Relaxed structures: P3121 GeO2(10-10) on Fm-3m Mg2Sn(111)

3 cells of GeO2(10-10) on 4 of Mg2Sn(111), with [1-210] along [10-1]; the film is strained by −2.6% and −3.3% in the plane and +2.8% along its normal. The learned potential PET-MAD placed the film on the substrate, for up to three pairs of terminations. DFT then relaxed up to 6 Å on each side of the interface, with the rest of the substrate held and the rest of the film rigid, and the same atoms of each slab alone.

The interface (45 Ge, 48 Mg, 90 O and 24 Sn atoms), relaxed in r2SCAN+rVV10:
207
Lattice="4.7641 0 0 0 16.5033 0 0 0 57.6" pbc="T T F"
Mg 0.002 -0.001 6.643
Mg 2.384 4.125 6.643
Mg 0.002 8.251 6.643
Mg 2.384 12.377 6.643
Sn 2.382 1.374 7.293
Sn 0 5.5 7.293
Sn 2.382 9.625 7.293
Sn 0 13.751 7.293
Mg 0.003 2.749 8.382
Mg 2.385 6.875 8.382
Mg 0.003 11 8.382
Mg 2.385 15.126 8.382
Mg 2.385 1.374 10.266
Mg 0.003 5.5 10.266
Mg 2.385 9.626 10.266
Mg 0.003 13.751 10.266
Sn 0 2.75 11.272
Sn 2.382 6.876 11.272
Sn 0 11.002 11.272
Sn 2.382 15.128 11.272
Mg 0 0 12.244
Mg 2.382 4.126 12.244
Mg 0 8.252 12.244
Mg 2.382 12.377 12.244
Mg 0 2.75 14.189
Mg 2.382 6.876 14.189
Mg 0 11.002 14.189
Mg 2.382 15.128 14.189
Sn 0 0 15.162
Sn 2.382 4.126 15.162
Sn 0 8.252 15.162
Sn 2.382 12.377 15.162
Mg 2.382 1.375 16.134
Mg 0 5.501 16.134
Mg 2.382 9.627 16.134
Mg 0 13.753 16.134
Mg 0 0 18.079
Mg 2.382 4.126 18.079
Mg 0 8.252 18.079
Mg 2.382 12.377 18.079
Sn 2.382 1.375 19.052
Sn 0 5.501 19.052
Sn 2.382 9.627 19.052
Sn 0 13.753 19.052
Mg 0 2.75 20.024
Mg 2.382 6.876 20.024
Mg 0 11.002 20.024
Mg 2.382 15.128 20.024
Mg 2.382 1.375 21.969
Mg 0 5.501 21.969
Mg 2.382 9.627 21.969
Mg 0 13.753 21.969
Sn 0 2.75 22.941
Sn 2.382 6.876 22.941
Sn 0 11.002 22.941
Sn 2.382 15.128 22.941
Mg 2.414 12.341 23.701
Mg 0.072 8.397 23.803
Mg 2.524 4.118 24.002
Mg 0.775 0.652 24.687
Mg 0.849 14.351 25.425
Mg 0.709 6.105 25.679
Sn 3.068 7.531 25.84
Sn 0.46 3.359 25.891
Sn 3.276 15.95 26.005
Sn 1.031 11.656 26.626
Mg 3.405 10.064 26.817
Mg 2.853 2.153 27.003
Mg 3.417 13.346 27.442
Mg 3.159 5.185 27.597
O 2.929 3.494 28.529
O 3.702 9.096 28.588
Mg 0.924 9.254 28.61
Mg 2.353 16.099 28.933
O 3.233 14.468 29.027
Ge 0.929 5.914 29.064
Ge 0.338 1.088 29.265
O 3.871 6.33 29.269
Ge 0.853 11.925 29.426
O 1.507 7.664 29.629
O 3.813 12.05 29.572
O 3.334 1.165 29.688
Ge 3.26 7.907 29.812
Ge 2.628 2.802 30.105
O 0.972 2.354 30.419
O 0.959 10.304 30.356
Ge 3.106 13.427 30.422
O 0.864 16.035 30.361
O 1.131 5.008 30.599
O 1.427 13.037 30.721
O 3.681 8.567 31.372
O 3.454 3.377 31.507
Ge 4.743 4.529 31.818
Ge 4.728 9.932 31.777
O 3.773 14.186 31.81
Ge 0.116 15.561 31.878
O 3.829 5.963 32.244
O 3.755 11.322 32.231
O 3.851 0.412 32.276
O 0.993 4.036 33.148
O 1.028 9.503 33.09
O 1.169 15.068 33.185
O 1.537 1.286 33.628
O 1.529 6.779 33.65
O 1.525 12.263 33.665
Ge 3.207 0.853 33.82
Ge 3.205 6.353 33.809
Ge 3.207 11.851 33.812
Ge 0.821 2.739 34.291
Ge 0.821 8.24 34.291
Ge 0.821 13.741 34.291
O 3.915 2.295 34.491
O 3.915 7.796 34.491
O 3.915 13.297 34.491
O 3.481 5.034 34.917
O 3.481 10.535 34.917
O 3.481 16.037 34.917
O 1.417 3.2 35.856
O 1.417 8.701 35.856
O 1.417 14.202 35.856
Ge 2.459 4.548 36.241
Ge 2.459 10.049 36.241
Ge 2.459 15.55 36.241
O 1.42 0.398 36.624
O 1.42 5.899 36.624
O 1.42 11.4 36.624
O 3.479 4.059 37.566
O 3.479 9.56 37.566
O 3.479 15.061 37.566
O 3.916 1.296 37.993
O 3.916 6.798 37.993
O 3.916 12.299 37.993
Ge 0.822 0.853 38.191
Ge 0.822 6.354 38.191
Ge 0.822 11.855 38.191
Ge 3.203 2.739 38.679
Ge 3.203 8.24 38.679
Ge 3.203 13.741 38.679
O 1.533 2.295 38.879
O 1.533 7.796 38.879
O 1.533 13.297 38.879
O 1.099 5.034 39.305
O 1.099 10.535 39.305
O 1.099 16.037 39.305
O 3.799 3.2 40.244
O 3.799 8.701 40.244
O 3.799 14.202 40.244
Ge 0.077 4.548 40.629
Ge 0.077 10.049 40.629
Ge 0.077 15.55 40.629
O 3.802 0.398 41.012
O 3.802 5.899 41.012
O 3.802 11.4 41.012
O 1.097 4.059 41.954
O 1.097 9.56 41.954
O 1.097 15.061 41.954
O 1.534 1.296 42.381
O 1.534 6.798 42.381
O 1.534 12.299 42.381
Ge 3.204 0.853 42.579
Ge 3.204 6.354 42.579
Ge 3.204 11.855 42.579
Ge 0.821 2.739 43.066
Ge 0.821 8.24 43.066
Ge 0.821 13.741 43.066
O 3.915 2.295 43.266
O 3.915 7.796 43.266
O 3.915 13.297 43.266
O 3.481 5.034 43.692
O 3.481 10.535 43.692
O 3.481 16.037 43.692
O 1.422 3.203 44.629
O 1.422 8.704 44.629
O 1.422 14.205 44.629
Ge 2.479 4.532 45.021
Ge 2.479 10.033 45.021
Ge 2.479 15.534 45.021
O 1.489 0.402 45.48
O 1.489 5.903 45.48
O 1.489 11.404 45.48
O 3.563 4.025 46.289
O 3.563 9.526 46.289
O 3.563 15.027 46.289
O 3.992 1.259 47.031
O 3.992 6.76 47.031
O 3.992 12.261 47.031
Ge 0.929 0.867 47.055
Ge 0.929 6.368 47.055
Ge 0.929 11.869 47.055
Ge 3.298 2.799 47.498
Ge 3.298 8.3 47.498
Ge 3.298 13.801 47.498
O 1.62 2.352 47.658
O 1.62 7.854 47.658
O 1.62 13.355 47.658
O 1.173 5.031 48.158
O 1.173 10.532 48.158
O 1.173 16.033 48.158
O 3.828 3.364 49.06
O 3.828 8.865 49.06
O 3.828 14.366 49.06
Ge 0.159 4.626 49.539
Ge 0.159 10.127 49.539
Ge 0.159 15.629 49.539
O 0.237 5.354 50.981
O 0.237 10.855 50.981
O 0.237 16.356 50.981

The strained slab of P3121 GeO2(10-10) alone (45 Ge and 90 O atoms), relaxed in r2SCAN+rVV10:
135
Lattice="4.7641 0 0 0 16.5033 0 0 0 35.84" pbc="T T F"
O 0.844 1.661 6.74
O 0.541 4.62 6.835
O 4.349 7.125 6.898
O 4.104 10.229 6.938
O 3.638 12.801 6.926
O 2.863 15.783 6.856
O 1.988 7.912 7.284
Ge 2.146 0.772 7.532
Ge 0.035 3.018 7.535
Ge 1.025 6.34 7.453
Ge 3.628 8.61 7.543
O 3.186 2.214 7.633
Ge 0.189 11.858 7.564
O 1.233 13.409 7.645
Ge 2.824 14.186 7.696
O 1.063 11.016 8.832
O 1.304 16.417 8.852
O 1.444 5.924 9.091
O 3.744 14.459 9.197
O 0.182 3.309 9.256
O 3.983 8.729 9.285
Ge 0.069 15.699 9.849
Ge 0.057 10.112 9.963
Ge 0.475 4.836 10.061
O 3.787 0.504 10.35
O 3.807 5.775 10.41
O 3.68 11.377 10.375
O 0.996 15.031 11.181
O 1.077 9.597 11.271
O 1.248 4.219 11.489
O 1.541 6.858 11.749
O 1.511 1.335 11.762
O 1.497 12.325 11.795
Ge 3.191 0.91 11.925
Ge 3.212 6.389 11.923
Ge 3.176 11.913 11.944
Ge 0.808 2.799 12.415
Ge 0.808 8.3 12.415
Ge 0.808 13.801 12.415
O 3.903 2.354 12.614
O 3.903 7.856 12.614
O 3.903 13.357 12.614
O 3.469 5.094 13.04
O 3.469 10.595 13.04
O 3.469 16.096 13.04
O 1.405 3.26 13.98
O 1.405 8.761 13.98
O 1.405 14.262 13.98
Ge 2.446 4.608 14.365
Ge 2.446 10.109 14.365
Ge 2.446 15.61 14.365
O 1.407 0.458 14.748
O 1.407 5.959 14.748
O 1.407 11.46 14.748
O 3.467 4.119 15.69
O 3.467 9.62 15.69
O 3.467 15.121 15.69
O 3.903 1.356 16.117
O 3.903 6.857 16.117
O 3.903 12.359 16.117
Ge 0.809 0.912 16.314
Ge 0.809 6.413 16.314
Ge 0.809 11.915 16.314
Ge 3.19 2.799 16.802
Ge 3.19 8.3 16.802
Ge 3.19 13.801 16.802
O 1.521 2.354 17.002
O 1.521 7.856 17.002
O 1.521 13.357 17.002
O 1.087 5.094 17.428
O 1.087 10.595 17.428
O 1.087 16.096 17.428
O 3.787 3.26 18.367
O 3.787 8.761 18.367
O 3.787 14.262 18.367
Ge 0.064 4.608 18.753
Ge 0.064 10.109 18.753
Ge 0.064 15.61 18.753
O 3.79 0.458 19.135
O 3.79 5.959 19.135
O 3.79 11.46 19.135
O 1.085 4.119 20.077
O 1.085 9.62 20.077
O 1.085 15.121 20.077
O 1.521 1.356 20.505
O 1.521 6.857 20.505
O 1.521 12.359 20.505
Ge 3.192 0.912 20.702
Ge 3.192 6.413 20.702
Ge 3.192 11.915 20.702
Ge 0.808 2.799 21.19
Ge 0.808 8.3 21.19
Ge 0.808 13.801 21.19
O 3.903 2.354 21.39
O 3.903 7.856 21.39
O 3.903 13.357 21.39
O 3.469 5.094 21.816
O 3.469 10.595 21.816
O 3.469 16.096 21.816
O 1.409 3.262 22.753
O 1.409 8.764 22.753
O 1.409 14.265 22.753
Ge 2.466 4.592 23.145
Ge 2.466 10.093 23.145
Ge 2.466 15.594 23.145
O 1.476 0.462 23.603
O 1.476 5.963 23.603
O 1.476 11.464 23.603
O 3.551 4.085 24.413
O 3.551 9.586 24.413
O 3.551 15.087 24.413
Ge 0.917 0.926 25.179
O 3.98 1.319 25.155
Ge 0.917 6.428 25.179
O 3.98 6.82 25.155
Ge 0.917 11.929 25.179
O 3.98 12.321 25.155
Ge 3.285 2.859 25.622
Ge 3.285 8.36 25.622
Ge 3.285 13.861 25.622
O 1.608 2.412 25.782
O 1.608 7.913 25.782
O 1.608 13.414 25.782
O 1.161 5.09 26.282
O 1.161 10.592 26.282
O 1.161 16.093 26.282
O 3.815 3.424 27.183
O 3.815 8.925 27.183
O 3.815 14.426 27.183
Ge 0.146 4.686 27.663
Ge 0.146 10.187 27.663
Ge 0.146 15.688 27.663
O 0.224 5.413 29.104
O 0.224 10.915 29.104
O 0.224 16.416 29.104

The interface (45 Ge, 48 Mg, 90 O and 24 Sn atoms), relaxed in r2SCAN+rVV10:
207
Lattice="4.7641 0 0 0 16.5033 0 0 0 57.6" pbc="T T F"
Mg 0.002 -0.001 7.002
Mg 2.384 4.125 7.002
Mg 0.002 8.251 7.002
Mg 2.384 12.377 7.002
Sn 2.382 1.374 7.652
Sn 0 5.5 7.652
Sn 2.382 9.625 7.652
Sn 0 13.751 7.652
Mg 0.003 2.749 8.741
Mg 2.385 6.875 8.741
Mg 0.003 11 8.741
Mg 2.385 15.126 8.741
Mg 2.385 1.374 10.625
Mg 0.003 5.5 10.625
Mg 2.385 9.626 10.625
Mg 0.003 13.751 10.625
Sn 0 2.75 11.63
Sn 2.382 6.876 11.63
Sn 0 11.002 11.63
Sn 2.382 15.128 11.63
Mg 0 0 12.603
Mg 2.382 4.126 12.603
Mg 0 8.252 12.603
Mg 2.382 12.377 12.603
Mg 0 2.75 14.548
Mg 2.382 6.876 14.548
Mg 0 11.002 14.548
Mg 2.382 15.128 14.548
Sn 0 0 15.52
Sn 2.382 4.126 15.52
Sn 0 8.252 15.52
Sn 2.382 12.377 15.52
Mg 2.382 1.375 16.493
Mg 0 5.501 16.493
Mg 2.382 9.627 16.493
Mg 0 13.753 16.493
Mg 0 0 18.438
Mg 2.382 4.126 18.438
Mg 0 8.252 18.438
Mg 2.382 12.377 18.438
Sn 2.382 1.375 19.41
Sn 0 5.501 19.41
Sn 2.382 9.627 19.41
Sn 0 13.753 19.41
Mg 0 2.75 20.383
Mg 2.382 6.876 20.383
Mg 0 11.002 20.383
Mg 2.382 15.128 20.383
Mg 2.382 1.375 22.328
Mg 0 5.501 22.328
Mg 2.382 9.627 22.328
Mg 0 13.753 22.328
Sn 0 2.75 23.3
Sn 2.382 6.876 23.3
Sn 0 11.002 23.3
Sn 2.382 15.128 23.3
Mg 2.354 12.339 24.229
Mg 4.751 16.486 24.253
Mg 2.445 4.2 24.355
Mg 4.74 8.178 24.408
Mg 0.295 2.626 26.192
Mg 4.679 10.724 26.157
Mg 2.375 14.895 26.302
Sn 2.286 8.986 26.572
Sn 0.046 16.253 27.056
Sn 2.697 4.11 27.178
Sn 2.265 11.839 27.48
Mg 2.94 6.728 28.249
Mg 3.37 1.698 28.579
Mg 0.406 4.064 28.98
O 4.089 7.78 29.491
Mg 3.409 9.569 29.491
Mg 3.732 15.094 29.453
O 4.747 2.385 29.807
Ge 0.834 6.883 29.845
Ge 0.917 12.33 29.827
O 4.333 13.382 29.827
Ge 1.268 1.165 30.091
O 4.658 5.316 30.432
O 0.046 10.731 30.399
O 0.054 16.317 30.584
O 1.747 12.581 31.444
O 1.545 7.265 31.468
O 2.71 9.773 31.545
O 2.663 15.257 31.564
O 1.827 1.56 31.784
O 2.376 4.408 31.797
Ge 4.024 4.941 32.026
Ge 4.226 10.57 32.056
Ge 4.167 16.001 32.178
Ge 1.742 13.995 32.444
Ge 1.757 8.592 32.516
Ge 1.63 3.047 32.637
O 4.761 3.602 32.864
O 0.224 14.682 32.938
O 4.211 6.358 33.038
O 0.274 9.36 32.986
O 4.224 11.976 33.044
O 4.254 0.882 33.189
O 2.434 8.234 34.071
O 2.365 13.71 34.053
O 2.266 2.745 34.242
Ge 3.261 1.347 34.532
Ge 3.341 6.796 34.475
Ge 3.319 12.331 34.493
O 2.262 5.486 34.865
O 2.299 10.965 34.863
O 2.281 16.447 34.865
O 4.372 1.757 35.805
O 4.372 7.258 35.805
O 4.372 12.759 35.805
O 0.044 4.519 36.232
O 0.044 10.02 36.232
O 0.044 15.521 36.232
Ge 1.715 4.963 36.43
Ge 1.715 10.464 36.43
Ge 1.715 15.965 36.43
Ge 4.096 3.076 36.918
Ge 4.096 8.577 36.918
Ge 4.096 14.079 36.918
O 2.426 3.521 37.117
O 2.426 9.022 37.117
O 2.426 14.523 37.117
O 1.992 0.781 37.543
O 1.992 6.282 37.543
O 1.992 11.783 37.543
O 4.692 2.615 38.483
O 4.692 8.116 38.483
O 4.692 13.617 38.483
Ge 0.97 1.267 38.868
Ge 0.97 6.768 38.868
Ge 0.97 12.269 38.868
O 4.695 5.417 39.251
O 4.695 10.918 39.251
O 4.695 16.419 39.251
O 1.99 1.757 40.192
O 1.99 7.258 40.192
O 1.99 12.759 40.192
O 2.426 4.519 40.62
O 2.426 10.02 40.62
O 2.426 15.521 40.62
Ge 4.097 4.963 40.817
Ge 4.097 10.464 40.817
Ge 4.097 15.965 40.817
Ge 1.714 3.076 41.305
Ge 1.714 8.577 41.305
Ge 1.714 14.079 41.305
O 0.044 3.521 41.505
O 0.044 9.022 41.505
O 0.044 14.523 41.505
O 4.374 0.781 41.931
O 4.374 6.282 41.931
O 4.374 11.783 41.931
O 2.31 2.615 42.87
O 2.31 8.116 42.87
O 2.31 13.617 42.87
Ge 3.352 1.267 43.256
Ge 3.352 6.768 43.256
Ge 3.352 12.269 43.256
O 2.313 5.417 43.638
O 2.313 10.918 43.638
O 2.313 16.419 43.638
O 4.372 1.757 44.58
O 4.372 7.258 44.58
O 4.372 12.759 44.58
O 0.044 4.519 45.008
O 0.044 10.02 45.008
O 0.044 15.521 45.008
Ge 1.715 4.963 45.205
Ge 1.715 10.464 45.205
Ge 1.715 15.965 45.205
Ge 4.089 3.066 45.685
Ge 4.089 8.567 45.685
Ge 4.089 14.068 45.685
O 2.422 3.528 45.878
O 2.422 9.029 45.878
O 2.422 14.53 45.878
O 2.066 0.797 46.317
O 2.066 6.298 46.317
O 2.066 11.799 46.317
O 4.573 2.42 47.217
O 4.573 7.921 47.217
O 4.573 13.422 47.217
Ge 1.099 1.313 47.685
Ge 1.099 6.814 47.685
Ge 1.099 12.315 47.685
O 0.578 5.13 48.236
O 0.578 10.631 48.236
O 0.578 16.132 48.236
O 2.178 2.455 48.553
O 2.178 7.956 48.553
O 2.178 13.457 48.553
Ge 1.581 3.877 49.295
Ge 1.581 9.378 49.295
Ge 1.581 14.879 49.295
O 2.767 5.118 49.482
O 2.767 10.619 49.482
O 2.767 16.12 49.482
Ge 4.365 0.105 49.839
Ge 4.365 5.606 49.839
Ge 4.365 11.107 49.839
O 4.66 1.768 49.894
O 4.66 7.269 49.894
O 4.66 12.77 49.894
O 0.475 4.244 50.612
O 0.475 9.745 50.612
O 0.475 15.246 50.612

The strained slab of P3121 GeO2(10-10) alone (45 Ge and 90 O atoms), relaxed in r2SCAN+rVV10:
135
Lattice="4.7641 0 0 0 16.5033 0 0 0 35.84" pbc="T T F"
O 1.222 2.116 6.896
O 1.184 7.633 6.903
O 1.176 13.132 6.899
Ge 1.099 1.378 8.328
Ge 1.085 6.884 8.331
Ge 1.083 12.384 8.328
O 4.738 0.133 8.805
O 4.738 5.626 8.807
O 4.738 11.125 8.807
O 2.097 1.765 9.741
O 2.095 7.267 9.738
O 2.095 12.769 9.732
O 2.532 4.606 10.213
O 2.531 10.107 10.214
O 2.534 15.609 10.207
Ge 4.21 5.056 10.361
Ge 4.21 10.556 10.362
Ge 4.212 16.061 10.358
Ge 1.841 3.117 10.813
O 0.142 3.517 10.838
Ge 1.84 8.618 10.812
O 0.141 9.017 10.839
Ge 1.843 14.12 10.806
O 0.144 14.521 10.831
O 4.482 0.773 11.581
O 4.482 6.275 11.581
O 4.482 11.776 11.58
O 2.398 2.665 12.398
O 2.398 8.165 12.397
O 2.4 13.667 12.392
Ge 3.389 1.29 12.834
Ge 3.389 6.791 12.834
Ge 3.389 12.293 12.833
O 2.333 5.459 13.23
O 2.333 10.961 13.23
O 2.333 16.461 13.23
O 4.393 1.79 14.167
O 4.393 7.292 14.167
O 4.393 12.793 14.167
O 0.065 4.553 14.595
O 0.065 10.054 14.595
O 0.065 15.555 14.595
Ge 1.736 4.997 14.792
Ge 1.736 10.498 14.792
Ge 1.736 15.999 14.792
Ge 4.116 3.11 15.28
Ge 4.116 8.611 15.28
Ge 4.116 14.112 15.28
O 2.447 3.555 15.48
O 2.447 9.056 15.48
O 2.447 14.557 15.48
O 2.013 0.815 15.905
O 2.013 6.316 15.905
O 2.013 11.817 15.905
O 4.713 2.649 16.845
O 4.713 8.15 16.845
O 4.713 13.651 16.845
Ge 0.99 1.301 17.23
Ge 0.99 6.802 17.23
Ge 0.99 12.303 17.23
O 4.716 5.451 17.613
O 4.716 10.952 17.613
O 4.716 16.453 17.613
O 2.011 1.79 18.555
O 2.011 7.292 18.555
O 2.011 12.793 18.555
O 2.447 4.553 18.982
O 2.447 10.054 18.982
O 2.447 15.555 18.982
Ge 4.118 4.997 19.18
Ge 4.118 10.498 19.18
Ge 4.118 15.999 19.18
Ge 1.734 3.11 19.668
Ge 1.734 8.611 19.668
Ge 1.734 14.112 19.668
O 0.065 3.555 19.867
O 0.065 9.056 19.867
O 0.065 14.557 19.867
O 4.395 0.815 20.293
O 4.395 6.316 20.293
O 4.395 11.817 20.293
O 2.331 2.649 21.232
O 2.331 8.15 21.232
O 2.331 13.651 21.232
Ge 3.373 1.301 21.618
Ge 3.373 6.802 21.618
Ge 3.373 12.303 21.618
O 2.334 5.451 22
O 2.334 10.952 22
O 2.334 16.453 22
O 4.393 1.79 22.942
O 4.393 7.292 22.942
O 4.393 12.793 22.942
O 0.065 4.553 23.37
O 0.065 10.054 23.37
O 0.065 15.555 23.37
Ge 1.736 4.997 23.567
Ge 1.736 10.498 23.567
Ge 1.736 15.999 23.567
Ge 4.11 3.1 24.047
Ge 4.11 8.601 24.047
Ge 4.11 14.102 24.047
O 2.443 3.562 24.24
O 2.443 9.063 24.24
O 2.443 14.564 24.24
O 2.087 0.831 24.68
O 2.087 6.332 24.68
O 2.087 11.833 24.68
O 4.594 2.454 25.579
O 4.594 7.955 25.579
O 4.594 13.456 25.579
Ge 1.12 1.347 26.047
Ge 1.12 6.848 26.047
Ge 1.12 12.349 26.047
O 0.598 5.164 26.598
O 0.598 10.665 26.598
O 0.598 16.166 26.598
O 2.199 2.489 26.915
O 2.199 7.99 26.915
O 2.199 13.491 26.915
Ge 1.602 3.911 27.657
Ge 1.602 9.412 27.657
Ge 1.602 14.913 27.657
O 2.788 5.151 27.844
O 2.788 10.652 27.844
O 2.788 16.154 27.844
Ge 4.386 0.139 28.201
Ge 4.386 5.64 28.201
Ge 4.386 11.141 28.201
O 4.681 1.801 28.256
O 4.681 7.302 28.256
O 4.681 12.803 28.256
O 0.496 4.278 28.974
O 0.496 9.779 28.974
O 0.496 15.28 28.974
